Relaxed structures from a DFT study of a neutral P atom on Ge's site in clean Ge(001)-2×1

They can include metastable forms and reference structures, such as a clean host or a free molecule. Learned potentials proposed many of the starting structures, and made any amorphous part.

A slab (Ge111H16P), relaxed in r2SCAN+rVV10 with the first 32 atoms held:
128
Lattice="11.3144 0 0 0 11.3144 0 0 0 32.5" pbc="T T F"
H 3.415 0.586 6
H 9.072 0.586 6
H 5.071 2.242 6
H 10.728 2.242 6
H 0.586 3.415 6
H 6.244 3.415 6
H 2.242 5.071 6
H 7.899 5.071 6
H 3.415 6.244 6
H 9.072 6.244 6
H 5.071 7.899 6
H 10.728 7.899 6
H 0.586 9.072 6
H 6.244 9.072 6
H 2.242 10.728 6
H 7.899 10.728 6
Ge 4.243 1.414 7
Ge 9.9 1.414 7
Ge 1.414 4.243 7
Ge 7.072 4.243 7
Ge 4.243 7.072 7
Ge 9.9 7.072 7
Ge 1.414 9.9 7
Ge 7.072 9.9 7
Ge 0 0 8.414
Ge 5.657 0 8.414
Ge 2.829 2.829 8.414
Ge 8.486 2.829 8.414
Ge 0 5.657 8.414
Ge 5.657 5.657 8.414
Ge 2.829 8.486 8.414
Ge 8.486 8.486 8.414
Ge 1.414 1.414 9.817
Ge 7.071 1.414 9.825
Ge 4.243 4.243 9.824
Ge 9.9 4.243 9.817
Ge 1.414 7.071 9.825
Ge 7.072 7.072 9.816
Ge 4.243 9.9 9.817
Ge 9.9 9.9 9.824
Ge 2.828 0 11.228
Ge 8.486 -0.001 11.242
Ge 0 2.828 11.228
Ge 5.656 2.829 11.242
Ge 2.829 5.656 11.242
Ge 8.486 5.658 11.227
Ge -0.001 8.486 11.242
Ge 5.658 8.486 11.227
Ge 4.236 1.409 12.646
Ge 9.906 1.419 12.645
Ge 1.409 4.236 12.646
Ge 7.077 4.251 12.645
Ge 4.251 7.077 12.645
Ge 9.894 7.066 12.646
Ge 1.419 9.906 12.646
Ge 7.066 9.894 12.646
Ge 0.006 0.006 14.066
Ge 2.817 2.818 14.066
Ge 8.495 2.84 14.06
Ge 11.308 5.65 14.063
Ge 5.665 5.665 14.067
Ge 2.84 8.495 14.06
Ge 8.475 8.475 14.066
Ge 5.65 11.308 14.063
Ge 7.074 1.419 15.444
Ge 1.419 7.074 15.444
Ge 1.411 1.411 15.503
Ge 4.241 4.241 15.45
Ge 9.901 4.244 15.497
Ge 7.07 7.07 15.506
Ge 4.244 9.901 15.497
Ge 9.896 9.896 15.451
Ge 8.482 0.004 16.856
Ge 5.659 2.828 16.86
Ge 11.309 2.828 16.933
Ge 2.828 5.659 16.86
Ge 8.489 5.654 16.936
Ge 0.003 8.482 16.856
Ge 5.654 8.489 16.936
Ge 2.828 11.309 16.933
Ge 4.269 1.438 18.302
Ge 9.868 1.387 18.308
Ge 7.046 4.213 18.31
Ge 1.438 4.269 18.302
Ge 4.213 7.046 18.31
Ge 9.938 7.091 18.306
Ge 1.387 9.868 18.308
Ge 7.091 9.938 18.306
Ge 5.672 0.03 19.744
Ge 8.427 2.769 19.741
Ge 2.882 2.882 19.723
Ge 5.636 5.636 19.73
Ge 0.03 5.672 19.745
Ge 2.769 8.427 19.741
Ge 8.547 8.547 19.709
Ge 11.29 11.29 19.727
Ge 1.433 1.434 21.019
Ge 9.874 4.223 21.04
Ge 7.103 7.103 21.002
Ge 4.222 9.875 21.04
Ge 4.256 4.256 21.241
Ge 9.916 9.916 21.242
Ge 7.041 1.402 21.272
Ge 1.402 7.041 21.272
Ge 2.816 -0.001 22.429
Ge 11.313 2.816 22.429
Ge 8.461 5.655 22.412
Ge 5.655 8.462 22.412
Ge 5.647 2.851 22.742
Ge 2.851 5.647 22.742
Ge 11.281 8.463 22.723
Ge 8.463 11.281 22.723
Ge 4.068 1.439 24.034
Ge 9.841 1.572 24.022
Ge 1.439 4.068 24.034
Ge 7.126 4.39 24.01
Ge 4.39 7.127 24.01
Ge 9.673 7.091 24.033
Ge 7.091 9.673 24.033
Ge 1.572 9.841 24.022
Ge 0.683 0.683 24.824
Ge 10.572 4.937 24.755
Ge 4.936 10.572 24.755
P 6.062 6.063 25.292
Ge 8.849 3.321 25.567
Ge 3.321 8.849 25.567
Ge 2.369 2.369 25.661
Ge 7.805 7.805 25.665

A slab (Ge111H16P), relaxed in r2SCAN+rVV10 with the first 32 atoms held:
128
Lattice="11.3144 0 0 0 11.3144 0 0 0 32.5" pbc="T T F"
H 3.415 0.586 6
H 9.072 0.586 6
H 5.071 2.242 6
H 10.728 2.242 6
H 0.586 3.415 6
H 6.244 3.415 6
H 2.242 5.071 6
H 7.899 5.071 6
H 3.415 6.244 6
H 9.072 6.244 6
H 5.071 7.899 6
H 10.728 7.899 6
H 0.586 9.072 6
H 6.244 9.072 6
H 2.242 10.728 6
H 7.899 10.728 6
Ge 4.243 1.414 7
Ge 9.9 1.414 7
Ge 1.414 4.243 7
Ge 7.072 4.243 7
Ge 4.243 7.072 7
Ge 9.9 7.072 7
Ge 1.414 9.9 7
Ge 7.072 9.9 7
Ge 0 0 8.414
Ge 5.657 0 8.414
Ge 2.829 2.829 8.414
Ge 8.486 2.829 8.414
Ge 0 5.657 8.414
Ge 5.657 5.657 8.414
Ge 2.829 8.486 8.414
Ge 8.486 8.486 8.414
Ge 1.414 1.414 9.818
Ge 7.071 1.414 9.825
Ge 4.243 4.243 9.825
Ge 9.9 4.243 9.817
Ge 1.414 7.071 9.825
Ge 7.071 7.071 9.817
Ge 4.243 9.9 9.817
Ge 9.9 9.9 9.825
Ge 2.829 0 11.225
Ge 8.486 0 11.239
Ge 0 2.829 11.225
Ge 5.657 2.829 11.239
Ge 2.829 5.657 11.239
Ge 8.486 5.657 11.225
Ge 0 8.486 11.239
Ge 5.657 8.486 11.224
Ge 4.237 1.409 12.644
Ge 9.905 1.42 12.644
Ge 1.409 4.238 12.644
Ge 7.077 4.249 12.644
Ge 4.249 7.078 12.644
Ge 9.894 7.065 12.644
Ge 1.42 9.905 12.644
Ge 7.065 9.894 12.644
Ge 0.01 0.01 14.056
Ge 2.823 2.823 14.057
Ge 8.49 2.835 14.057
Ge 11.304 5.647 14.057
Ge 5.669 5.67 14.057
Ge 2.834 8.491 14.057
Ge 8.479 8.479 14.056
Ge 5.647 11.304 14.057
Ge 7.068 1.412 15.447
Ge 4.247 4.247 15.443
Ge 1.412 7.069 15.447
Ge 9.901 9.902 15.444
Ge 1.416 1.417 15.494
Ge 9.897 4.24 15.493
Ge 7.075 7.076 15.498
Ge 4.239 9.898 15.493
Ge 8.487 0 16.847
Ge 5.655 2.831 16.848
Ge 2.831 5.656 16.847
Ge 0 8.488 16.847
Ge 11.313 2.827 16.917
Ge 8.49 5.657 16.92
Ge 5.657 8.49 16.92
Ge 2.827 11.313 16.917
Ge 4.265 1.442 18.294
Ge 9.879 1.382 18.298
Ge 7.048 4.216 18.296
Ge 1.442 4.265 18.294
Ge 4.216 7.048 18.296
Ge 9.934 7.095 18.299
Ge 1.382 9.879 18.298
Ge 7.095 9.934 18.299
Ge 5.706 0.065 19.714
Ge 2.84 2.84 19.712
Ge 8.463 2.797 19.705
Ge 5.611 5.611 19.707
Ge 0.065 5.706 19.714
Ge 2.797 8.464 19.706
Ge 8.519 8.52 19.7
Ge 11.269 11.27 19.728
Ge 9.939 4.234 21.002
Ge 7.066 7.067 21.003
Ge 4.233 9.94 21.003
Ge 1.397 1.398 21.056
Ge 7.092 1.438 21.245
Ge 4.222 4.222 21.211
Ge 1.438 7.092 21.244
Ge 9.884 9.884 21.238
Ge 8.517 5.657 22.347
Ge 5.656 8.518 22.347
Ge 11.311 2.833 22.436
Ge 2.832 11.311 22.437
Ge 8.488 0 22.697
Ge 5.624 2.826 22.685
Ge 2.826 5.624 22.685
Ge 0.001 8.488 22.697
Ge 7.1 4.393 23.923
Ge 4.393 7.099 23.923
Ge 4.259 1.262 24.04
Ge 10.039 1.4 24.031
Ge 1.263 4.258 24.04
Ge 9.941 6.864 23.983
Ge 6.864 9.941 23.983
Ge 1.401 10.039 24.031
Ge 7.817 7.816 24.657
Ge 2.118 2.117 24.783
Ge 9.202 3.544 24.822
Ge 3.545 9.201 24.823
P 6.201 6.201 25.207
Ge 0.447 0.446 25.628
Ge 10.878 5.223 25.652
Ge 5.224 10.878 25.653

A slab (Ge111H16P), relaxed in r2SCAN+rVV10 with the first 32 atoms held:
128
Lattice="11.3144 0 0 0 11.3144 0 0 0 32.5" pbc="T T F"
H 3.415 0.586 6
H 9.072 0.586 6
H 5.071 2.242 6
H 10.728 2.242 6
H 0.586 3.415 6
H 6.244 3.415 6
H 2.242 5.071 6
H 7.899 5.071 6
H 3.415 6.244 6
H 9.072 6.244 6
H 5.071 7.899 6
H 10.728 7.899 6
H 0.586 9.072 6
H 6.244 9.072 6
H 2.242 10.728 6
H 7.899 10.728 6
Ge 4.243 1.414 7
Ge 9.9 1.414 7
Ge 1.414 4.243 7
Ge 7.072 4.243 7
Ge 4.243 7.072 7
Ge 9.9 7.072 7
Ge 1.414 9.9 7
Ge 7.072 9.9 7
Ge 0 0 8.414
Ge 5.657 0 8.414
Ge 2.829 2.829 8.414
Ge 8.486 2.829 8.414
Ge 0 5.657 8.414
Ge 5.657 5.657 8.414
Ge 2.829 8.486 8.414
Ge 8.486 8.486 8.414
Ge 1.414 1.414 9.818
Ge 7.072 1.414 9.825
Ge 4.243 4.243 9.824
Ge 9.9 4.243 9.818
Ge 1.414 7.072 9.824
Ge 7.071 7.071 9.818
Ge 4.243 9.9 9.818
Ge 9.9 9.9 9.824
Ge 2.829 0 11.226
Ge 8.486 0 11.238
Ge 0 2.828 11.225
Ge 5.658 2.83 11.238
Ge 2.828 5.657 11.238
Ge 8.485 5.656 11.226
Ge 0 8.486 11.238
Ge 5.657 8.485 11.226
Ge 4.239 1.41 12.644
Ge 9.906 1.419 12.644
Ge 1.409 4.238 12.643
Ge 7.077 4.248 12.647
Ge 4.247 7.076 12.644
Ge 9.894 7.066 12.643
Ge 1.419 9.906 12.645
Ge 7.066 9.895 12.643
Ge 0.005 0.005 14.058
Ge 2.819 2.82 14.056
Ge 8.496 2.836 14.058
Ge 5.66 5.663 14.059
Ge 11.309 5.653 14.055
Ge 2.838 8.496 14.057
Ge 8.476 8.475 14.055
Ge 5.653 11.31 14.055
Ge 7.076 1.414 15.45
Ge 1.415 7.075 15.446
Ge 9.897 9.895 15.447
Ge 1.414 1.412 15.491
Ge 4.239 4.24 15.45
Ge 9.904 4.245 15.491
Ge 7.067 7.072 15.493
Ge 4.246 9.905 15.49
Ge 2.829 -0.001 16.915
Ge 0.005 2.831 16.914
Ge 5.655 2.824 16.851
Ge 2.827 5.661 16.851
Ge 8.483 5.656 16.91
Ge 0 8.487 16.852
Ge 5.659 8.494 16.916
Ge 8.486 11.309 16.854
Ge 4.267 1.434 18.302
Ge 9.886 1.385 18.29
Ge 7.047 4.216 18.292
Ge 1.442 4.268 18.3
Ge 4.214 7.061 18.292
Ge 9.918 7.095 18.29
Ge 1.393 9.876 18.298
Ge 7.094 9.926 18.311
Ge 5.671 0.021 19.731
Ge 8.441 2.769 19.697
Ge 2.877 2.87 19.716
Ge 5.629 5.64 19.691
Ge 0.018 5.684 19.702
Ge 2.783 8.447 19.721
Ge 8.536 8.528 19.718
Ge 11.301 11.295 19.713
Ge 1.441 1.424 21.039
Ge 9.906 4.194 21.003
Ge 7.065 7.086 21.021
Ge 4.219 9.889 21.059
Ge 7.079 1.392 21.231
Ge 4.25 4.284 21.212
Ge 1.386 7.063 21.217
Ge 9.921 9.918 21.22
Ge 8.526 5.661 22.35
Ge 2.853 0.032 22.446
Ge 0.003 2.816 22.418
Ge 5.656 8.474 22.435
Ge 5.67 2.858 22.652
Ge 2.794 5.649 22.666
Ge 0.01 8.504 22.674
Ge 8.491 11.292 22.687
P 7.202 4.335 23.831
Ge 9.85 1.572 23.995
Ge 1.432 4.081 24.012
Ge 9.766 7.08 23.989
Ge 4.159 7.212 23.999
Ge 7.091 9.737 24.022
Ge 1.562 9.907 24.031
Ge 4.122 1.48 24.065
Ge 6.338 6.37 24.645
Ge 10.608 4.95 24.733
Ge 0.687 0.738 24.774
Ge 4.967 10.628 24.764
Ge 8.789 3.349 25.484
Ge 2.372 2.406 25.643
Ge 8.035 7.967 25.593
Ge 3.29 8.955 25.626

A slab (Ge111H16P), relaxed in r2SCAN+rVV10 with the first 32 atoms held:
128
Lattice="11.3144 0 0 0 11.3144 0 0 0 32.5" pbc="T T F"
H 3.415 0.586 6
H 9.072 0.586 6
H 5.071 2.242 6
H 10.728 2.242 6
H 0.586 3.415 6
H 6.244 3.415 6
H 2.242 5.071 6
H 7.899 5.071 6
H 3.415 6.244 6
H 9.072 6.244 6
H 5.071 7.899 6
H 10.728 7.899 6
H 0.586 9.072 6
H 6.244 9.072 6
H 2.242 10.728 6
H 7.899 10.728 6
Ge 4.243 1.414 7
Ge 9.9 1.414 7
Ge 1.414 4.243 7
Ge 7.072 4.243 7
Ge 4.243 7.072 7
Ge 9.9 7.072 7
Ge 1.414 9.9 7
Ge 7.072 9.9 7
Ge 0 0 8.414
Ge 5.657 0 8.414
Ge 2.829 2.829 8.414
Ge 8.486 2.829 8.414
Ge 0 5.657 8.414
Ge 5.657 5.657 8.414
Ge 2.829 8.486 8.414
Ge 8.486 8.486 8.414
Ge 1.414 1.414 9.818
Ge 7.072 1.415 9.824
Ge 4.243 4.243 9.825
Ge 9.9 4.243 9.818
Ge 1.414 7.072 9.824
Ge 7.071 7.071 9.818
Ge 4.243 9.9 9.818
Ge 9.9 9.9 9.824
Ge 2.829 0 11.226
Ge 8.486 0 11.238
Ge -0.001 2.828 11.226
Ge 5.658 2.829 11.238
Ge 2.828 5.658 11.238
Ge 8.485 5.657 11.226
Ge 0 8.486 11.238
Ge 5.657 8.486 11.225
Ge 4.239 1.41 12.644
Ge 9.905 1.419 12.644
Ge 1.409 4.238 12.643
Ge 7.077 4.248 12.647
Ge 4.247 7.077 12.644
Ge 9.894 7.066 12.643
Ge 1.42 9.905 12.645
Ge 7.066 9.895 12.643
Ge 0.01 0.01 14.057
Ge 2.824 2.825 14.055
Ge 8.491 2.832 14.059
Ge 11.303 5.648 14.055
Ge 5.664 5.668 14.058
Ge 2.834 8.491 14.058
Ge 8.481 8.481 14.055
Ge 5.648 11.305 14.056
Ge 7.068 1.41 15.45
Ge 4.242 4.248 15.45
Ge 1.409 7.068 15.447
Ge 9.903 9.901 15.446
Ge 1.419 1.418 15.49
Ge 9.9 4.239 15.493
Ge 7.074 7.076 15.491
Ge 4.241 9.9 15.491
Ge 2.828 0.001 16.915
Ge 0.008 2.83 16.916
Ge 5.652 2.827 16.851
Ge 2.822 5.658 16.854
Ge 8.484 5.655 16.91
Ge 0 8.486 16.852
Ge 5.659 8.491 16.914
Ge 8.489 11.313 16.851
Ge 4.262 1.438 18.302
Ge 9.889 1.386 18.292
Ge 7.044 4.218 18.292
Ge 1.44 4.266 18.311
Ge 4.213 7.058 18.29
Ge 9.923 7.089 18.291
Ge 1.391 9.879 18.298
Ge 7.096 9.928 18.3
Ge 5.698 0.048 19.717
Ge 2.849 2.843 19.73
Ge 8.469 2.801 19.691
Ge 5.598 5.611 19.696
Ge 0.041 5.708 19.718
Ge 2.809 8.473 19.713
Ge 8.513 8.504 19.702
Ge 11.275 11.268 19.72
Ge 9.914 4.237 21.022
Ge 7.021 7.078 21.003
Ge 4.252 9.928 21.041
Ge 1.402 1.391 21.057
Ge 7.112 1.422 21.212
Ge 4.221 4.251 21.231
Ge 1.432 7.092 21.22
Ge 9.891 9.872 21.216
Ge 2.859 0.026 22.446
Ge 11.303 2.827 22.434
Ge 8.488 5.699 22.35
Ge 5.644 8.489 22.418
Ge 5.687 2.842 22.652
Ge 2.807 5.662 22.687
Ge 0.018 8.496 22.674
Ge 8.478 11.28 22.665
P 7.164 4.373 23.832
Ge 10.042 1.329 23.999
Ge 1.252 4.261 24.021
Ge 9.91 6.937 23.989
Ge 4.401 7.02 23.996
Ge 6.91 9.917 24.011
Ge 1.421 10.049 24.031
Ge 4.309 1.294 24.066
Ge 9.199 3.508 24.643
Ge 7.78 7.78 24.734
Ge 2.143 2.138 24.766
Ge 3.567 9.172 24.772
Ge 6.178 5.96 25.486
Ge 0.47 0.46 25.628
Ge 10.796 5.205 25.591
Ge 5.234 10.857 25.641

A slab (Ge111H16P), relaxed in r2SCAN+rVV10 with the first 32 atoms held:
128
Lattice="11.3144 0 0 0 11.3144 0 0 0 32.5" pbc="T T F"
H 3.415 0.586 6
H 9.072 0.586 6
H 5.071 2.242 6
H 10.728 2.242 6
H 0.586 3.415 6
H 6.244 3.415 6
H 2.242 5.071 6
H 7.899 5.071 6
H 3.415 6.244 6
H 9.072 6.244 6
H 5.071 7.899 6
H 10.728 7.899 6
H 0.586 9.072 6
H 6.244 9.072 6
H 2.242 10.728 6
H 7.899 10.728 6
Ge 4.243 1.414 7
Ge 9.9 1.414 7
Ge 1.414 4.243 7
Ge 7.072 4.243 7
Ge 4.243 7.072 7
Ge 9.9 7.072 7
Ge 1.414 9.9 7
Ge 7.072 9.9 7
Ge 0 0 8.414
Ge 5.657 0 8.414
Ge 2.829 2.829 8.414
Ge 8.486 2.829 8.414
Ge 0 5.657 8.414
Ge 5.657 5.657 8.414
Ge 2.829 8.486 8.414
Ge 8.486 8.486 8.414
Ge 1.414 1.414 9.817
Ge 7.071 1.415 9.825
Ge 4.244 4.242 9.825
Ge 9.9 4.243 9.817
Ge 1.414 7.072 9.825
Ge 7.072 7.072 9.817
Ge 4.243 9.9 9.817
Ge 9.9 9.9 9.825
Ge 2.828 0 11.224
Ge 8.486 0 11.238
Ge 0 2.829 11.224
Ge 5.657 2.829 11.242
Ge 2.829 5.657 11.238
Ge 8.486 5.658 11.224
Ge 0 8.486 11.24
Ge 5.657 8.486 11.224
Ge 4.235 1.407 12.646
Ge 9.906 1.42 12.642
Ge 1.408 4.237 12.643
Ge 7.079 4.251 12.646
Ge 4.248 7.077 12.643
Ge 9.894 7.065 12.645
Ge 1.42 9.906 12.645
Ge 7.066 9.895 12.643
Ge 0.004 0.007 14.056
Ge 2.815 2.818 14.057
Ge 8.499 2.839 14.057
Ge 5.664 5.666 14.057
Ge 11.31 5.651 14.056
Ge 2.839 8.495 14.056
Ge 8.475 8.477 14.056
Ge 5.651 11.305 14.057
Ge 7.073 1.417 15.441
Ge 4.241 4.24 15.442
Ge 1.417 7.074 15.444
Ge 9.897 9.898 15.445
Ge 1.407 1.412 15.496
Ge 9.907 4.245 15.496
Ge 7.067 7.075 15.497
Ge 4.247 9.897 15.497
Ge 8.482 0.001 16.844
Ge 5.657 2.829 16.844
Ge 2.832 5.657 16.844
Ge 0 8.486 16.846
Ge 0 2.829 16.929
Ge 8.488 5.661 16.912
Ge 5.657 8.486 16.933
Ge 2.826 11.311 16.912
Ge 4.267 1.437 18.287
Ge 9.863 1.383 18.301
Ge 7.048 4.22 18.287
Ge 1.451 4.274 18.301
Ge 4.212 7.037 18.307
Ge 9.923 7.099 18.294
Ge 1.391 9.872 18.294
Ge 7.102 9.934 18.307
Ge 5.661 0.024 19.716
Ge 8.436 2.799 19.714
Ge 2.879 2.858 19.713
Ge 5.653 5.633 19.716
Ge 0.028 5.686 19.701
Ge 2.779 8.436 19.715
Ge 8.535 8.535 19.714
Ge 11.286 11.285 19.7
Ge 1.413 1.425 21.012
Ge 9.9 4.233 21.014
Ge 7.083 7.099 21.031
Ge 4.23 9.873 21.033
Ge 7.053 1.403 21.235
Ge 4.262 4.254 21.236
Ge 1.398 7.053 21.223
Ge 9.916 9.919 21.223
Ge 2.825 0.009 22.374
Ge 0 2.829 22.398
Ge 8.488 5.651 22.374
Ge 5.657 8.485 22.433
P 5.657 2.829 22.622
Ge 2.817 5.661 22.709
Ge 0 8.486 22.696
Ge 8.497 11.31 22.71
Ge 4.118 1.462 23.931
Ge 7.195 4.196 23.931
Ge 9.904 1.563 24.001
Ge 1.411 4.093 24.001
Ge 9.736 7.065 24.009
Ge 4.189 7.247 24.024
Ge 7.126 9.723 24.023
Ge 1.577 9.907 24.008
Ge 10.571 4.923 24.749
Ge 6.302 6.322 24.709
Ge 5.012 10.649 24.704
Ge 0.743 0.734 24.751
Ge 2.439 2.432 25.583
Ge 8.876 3.225 25.581
Ge 8.003 7.957 25.615
Ge 3.312 9.015 25.612

A slab (Ge111H16P), relaxed in r2SCAN+rVV10 with the first 32 atoms held:
128
Lattice="11.3144 0 0 0 11.3144 0 0 0 32.5" pbc="T T F"
H 3.415 0.586 6
H 9.072 0.586 6
H 5.071 2.242 6
H 10.728 2.242 6
H 0.586 3.415 6
H 6.244 3.415 6
H 2.242 5.071 6
H 7.899 5.071 6
H 3.415 6.244 6
H 9.072 6.244 6
H 5.071 7.899 6
H 10.728 7.899 6
H 0.586 9.072 6
H 6.244 9.072 6
H 2.242 10.728 6
H 7.899 10.728 6
Ge 4.243 1.414 7
Ge 9.9 1.414 7
Ge 1.414 4.243 7
Ge 7.072 4.243 7
Ge 4.243 7.072 7
Ge 9.9 7.072 7
Ge 1.414 9.9 7
Ge 7.072 9.9 7
Ge 0 0 8.414
Ge 5.657 0 8.414
Ge 2.829 2.829 8.414
Ge 8.486 2.829 8.414
Ge 0 5.657 8.414
Ge 5.657 5.657 8.414
Ge 2.829 8.486 8.414
Ge 8.486 8.486 8.414
Ge 1.414 1.414 9.817
Ge 7.071 1.415 9.825
Ge 4.243 4.242 9.825
Ge 9.9 4.243 9.817
Ge 1.414 7.072 9.825
Ge 7.071 7.072 9.817
Ge 4.243 9.9 9.817
Ge 9.9 9.9 9.825
Ge 2.828 0 11.224
Ge 8.485 0 11.238
Ge 0 2.829 11.224
Ge 5.657 2.829 11.242
Ge 2.829 5.657 11.238
Ge 8.486 5.658 11.224
Ge 0 8.486 11.24
Ge 5.657 8.486 11.224
Ge 4.235 1.407 12.646
Ge 9.905 1.42 12.643
Ge 1.409 4.237 12.643
Ge 7.079 4.251 12.646
Ge 4.248 7.077 12.643
Ge 9.894 7.066 12.645
Ge 1.42 9.906 12.645
Ge 7.066 9.894 12.643
Ge 0.009 0.011 14.056
Ge 2.819 2.822 14.057
Ge 8.495 2.835 14.057
Ge 11.305 5.646 14.056
Ge 5.668 5.671 14.057
Ge 2.835 8.49 14.056
Ge 8.479 8.481 14.056
Ge 5.646 11.301 14.057
Ge 7.068 1.412 15.441
Ge 4.245 4.245 15.441
Ge 1.411 7.069 15.445
Ge 9.902 9.903 15.445
Ge 1.411 1.418 15.497
Ge 9.903 4.239 15.497
Ge 7.073 7.079 15.496
Ge 4.241 9.893 15.496
Ge 8.485 0.004 16.844
Ge 5.657 2.829 16.844
Ge 2.829 5.654 16.844
Ge 0 8.486 16.846
Ge 0 2.829 16.933
Ge 8.489 5.66 16.912
Ge 5.657 8.486 16.93
Ge 2.825 11.312 16.912
Ge 4.266 1.438 18.287
Ge 9.866 1.383 18.307
Ge 7.049 4.219 18.287
Ge 1.448 4.274 18.307
Ge 4.212 7.035 18.301
Ge 9.928 7.095 18.294
Ge 1.386 9.877 18.294
Ge 7.102 9.937 18.301
Ge 5.686 0.05 19.714
Ge 2.853 2.833 19.716
Ge 8.461 2.824 19.716
Ge 5.628 5.607 19.714
Ge 0.049 5.707 19.715
Ge 2.799 8.458 19.701
Ge 8.515 8.514 19.7
Ge 11.265 11.265 19.714
Ge 1.387 1.403 21.031
Ge 9.927 4.255 21.032
Ge 7.06 7.072 21.013
Ge 4.253 9.9 21.013
Ge 7.082 1.433 21.235
Ge 4.232 4.224 21.235
Ge 1.433 7.087 21.223
Ge 9.881 9.884 21.223
Ge 0 2.829 22.433
Ge 8.478 5.66 22.374
Ge 5.657 8.486 22.398
Ge 2.835 11.312 22.374
P 5.657 2.829 22.622
Ge 2.825 5.668 22.71
Ge 0 8.486 22.696
Ge 8.49 11.303 22.709
Ge 4.29 1.29 23.931
Ge 7.024 4.367 23.931
Ge 10.077 1.36 24.023
Ge 1.238 4.297 24.023
Ge 9.894 6.908 24.008
Ge 4.392 7.075 24.001
Ge 6.923 9.896 24.001
Ge 1.421 10.064 24.008
Ge 2.164 2.184 24.707
Ge 9.151 3.473 24.707
Ge 7.752 7.743 24.75
Ge 3.563 9.229 24.75
Ge 0.529 0.483 25.614
Ge 10.785 5.173 25.613
Ge 6.054 6.047 25.582
Ge 5.261 10.924 25.582

A slab (Ge111H16P), relaxed in r2SCAN+rVV10 with the first 32 atoms held:
128
Lattice="11.3144 0 0 0 11.3144 0 0 0 32.5" pbc="T T F"
H 3.415 0.586 6
H 9.072 0.586 6
H 5.071 2.242 6
H 10.728 2.242 6
H 0.586 3.415 6
H 6.244 3.415 6
H 2.242 5.071 6
H 7.899 5.071 6
H 3.415 6.244 6
H 9.072 6.244 6
H 5.071 7.899 6
H 10.728 7.899 6
H 0.586 9.072 6
H 6.244 9.072 6
H 2.242 10.728 6
H 7.899 10.728 6
Ge 4.243 1.414 7
Ge 9.9 1.414 7
Ge 1.414 4.243 7
Ge 7.072 4.243 7
Ge 4.243 7.072 7
Ge 9.9 7.072 7
Ge 1.414 9.9 7
Ge 7.072 9.9 7
Ge 0 0 8.414
Ge 5.657 0 8.414
Ge 2.829 2.829 8.414
Ge 8.486 2.829 8.414
Ge 0 5.657 8.414
Ge 5.657 5.657 8.414
Ge 2.829 8.486 8.414
Ge 8.486 8.486 8.414
Ge 1.414 1.415 9.818
Ge 7.071 1.414 9.824
Ge 4.243 4.243 9.824
Ge 9.899 4.244 9.819
Ge 1.414 7.071 9.824
Ge 7.072 7.071 9.819
Ge 4.243 9.9 9.818
Ge 9.9 9.9 9.824
Ge 2.829 0 11.227
Ge 8.486 0 11.237
Ge -0.001 2.83 11.226
Ge 5.657 2.828 11.237
Ge 2.829 5.657 11.237
Ge 8.486 5.657 11.23
Ge 0 8.486 11.237
Ge 5.658 8.485 11.226
Ge 4.239 1.41 12.644
Ge 9.905 1.419 12.643
Ge 1.409 4.239 12.644
Ge 7.075 4.245 12.646
Ge 4.248 7.075 12.644
Ge 9.896 7.07 12.646
Ge 1.418 9.905 12.644
Ge 7.067 9.895 12.643
Ge 0.004 0.006 14.056
Ge 2.818 2.82 14.055
Ge 8.493 2.833 14.058
Ge 5.659 5.659 14.058
Ge 11.312 5.655 14.057
Ge 2.839 8.495 14.055
Ge 8.479 8.481 14.059
Ge 5.653 11.308 14.056
Ge 1.412 1.411 15.489
Ge 7.074 1.41 15.454
Ge 4.236 4.238 15.452
Ge 9.902 4.246 15.485
Ge 1.42 7.077 15.451
Ge 7.069 7.069 15.486
Ge 4.245 9.904 15.49
Ge 9.897 9.905 15.454
Ge 2.828 0 16.913
Ge 8.485 0 16.871
Ge 5.65 2.819 16.852
Ge 11.312 2.83 16.906
Ge 2.828 5.658 16.859
Ge 8.486 5.657 16.907
Ge 0.007 8.496 16.852
Ge 5.659 8.485 16.906
Ge 4.262 1.429 18.305
Ge 9.882 1.406 18.306
Ge 7.046 4.217 18.283
Ge 1.432 4.258 18.296
Ge 4.225 7.057 18.296
Ge 9.926 7.098 18.283
Ge 1.395 9.885 18.305
Ge 7.089 9.909 18.306
Ge 5.672 0.004 19.718
Ge 8.423 2.791 19.716
Ge 2.866 2.871 19.714
Ge 5.628 5.618 19.699
Ge 0.029 5.697 19.699
Ge 2.792 8.444 19.715
Ge 8.548 8.524 19.716
Ge 11.3 11.311 19.717
Ge 9.885 4.253 21.02
Ge 7.087 7.062 21.02
Ge 1.425 1.447 21.056
Ge 4.232 9.869 21.057
Ge 7.054 1.385 21.216
Ge 4.247 4.258 21.213
Ge 1.41 7.057 21.213
Ge 9.917 9.93 21.216
P 8.485 5.657 22.303
Ge 2.827 0.001 22.441
Ge 11.29 2.852 22.457
Ge 5.682 8.463 22.457
Ge 5.662 2.834 22.638
Ge 11.309 8.48 22.638
Ge 8.486 0 22.676
Ge 2.828 5.657 22.677
Ge 7.259 4.299 23.875
Ge 9.713 7.015 23.875
Ge 4.116 1.451 24.025
Ge 9.867 1.548 24.02
Ge 1.476 4.092 24.042
Ge 4.182 7.221 24.042
Ge 7.107 9.766 24.021
Ge 1.54 9.864 24.026
Ge 10.612 4.886 24.692
Ge 6.36 6.427 24.694
Ge 0.692 0.694 24.764
Ge 4.966 10.619 24.761
Ge 8.879 3.309 25.543
Ge 8.093 8.004 25.544
Ge 2.383 2.357 25.624
Ge 3.275 8.957 25.622
